Relaxed point defects in Ga2MgGeN4 (Pmn21)

Each is one defect in a periodic cell, named by the atoms that it adds and removes. Nearby atoms may have rearranged, and its site needn't be the most stable one. Unless it was free, the lattice is the bulk crystal's, which may come from another functional.

One Ga vacancy (Ga15Ge8Mg8N32, net moment 3 μB), relaxed in r2SCAN:
63
Lattice="6.4747 5.5067 -5.1788 6.4747 -5.5067 -5.1788 -6.4747 -5.5067 -5.1788" pbc="T T T"
N 4.957 -3.66 -13.588
N 7.99 -3.664 -13.41
Ge 6.449 -4.55 -12.947
N 1.702 -7.162 -11.058
N 6.468 -4.47 -11.075
N 1.742 -1.862 -10.998
N 4.757 -1.872 -11.002
N 8.214 -1.831 -11.001
N 3.244 -4.679 -10.875
Ga 1.623 -3.694 -10.355
Ga 4.854 -3.69 -10.356
Ga 8.098 -3.67 -10.383
Ge 9.724 -0.962 -10.357
Mg 0.045 -0.897 -10.356
Mg 6.474 -0.897 -10.401
Ge 3.251 -6.48 -10.341
Ge 3.248 -1.018 -10.34
N 3.245 -6.551 -8.483
N 3.234 -1.064 -8.485
N 9.715 -1.05 -8.498
N -1.512 -3.662 -8.413
N 1.5 -3.665 -8.408
N 4.966 -3.657 -8.421
N 7.97 -3.654 -8.425
N 7.981 1.843 -8.401
N 4.984 1.855 -8.396
N -0.013 -6.328 -8.274
N -0.006 -0.838 -8.275
N 6.467 -0.826 -8.306
Ga -1.622 -7.336 -7.765
Ga 1.608 -7.314 -7.782
Mg 3.24 -4.596 -7.796
Ge -0.008 -4.531 -7.76
Ge 6.475 -4.529 -7.776
Ga -1.62 -1.837 -7.769
Ga 1.609 -1.836 -7.759
Ga 4.868 -1.833 -7.767
Ga 8.084 -1.837 -7.787
Mg 3.258 0.893 -7.834
Mg 9.706 0.895 -7.791
Ge 6.48 0.962 -7.756
N 6.338 -4.532 -5.938
N 0.015 -4.447 -5.898
N 6.47 1.038 -5.893
N -3.023 -4.794 -5.779
N -1.733 -1.85 -5.818
N 1.73 -1.844 -5.816
N 4.725 -1.837 -5.823
N 4.762 3.673 -5.812
N 3.228 -4.673 -5.702
N 3.238 0.834 -5.712
Ga -1.596 -3.659 -5.153
Ga 1.631 -3.673 -5.169
Ga 4.831 -3.657 -5.172
Ge 3.228 -0.958 -5.177
Mg 0.001 -0.91 -5.212
Mg 6.437 -0.922 -5.174
Ga 4.849 1.836 -5.182
N 3.232 -1.045 -3.314
N 0.006 -0.825 -3.12
Ga -1.602 -1.821 -2.576
Ga 1.612 -1.83 -2.588
Mg 3.212 0.918 -2.631
